Relaxed crystal structures

NaP2 (C2/m), relaxed in r2SCAN:
{"group": "C2/m", "cell": {"a": 12.906, "b": 3.334, "c": 6.016, "beta": 99.01}, "sites": [["Na", "4i", 0.1658, 0, 0.2309], ["P", "4i", 0.135, 0, 0.734], ["P", "4i", 0.4781, 0, 0.3132]]}

Y2O2(O2) (P-3m1), relaxed in r2SCAN:
{"group": "P-3m1", "cell": {"a": 3.702, "c": 6.883}, "sites": [["Y", "2d", "1/3", "2/3", 0.2115], ["O", "2d", "1/3", "2/3", 0.8788], ["O", "2c", 0, 0, 0.3924]]}
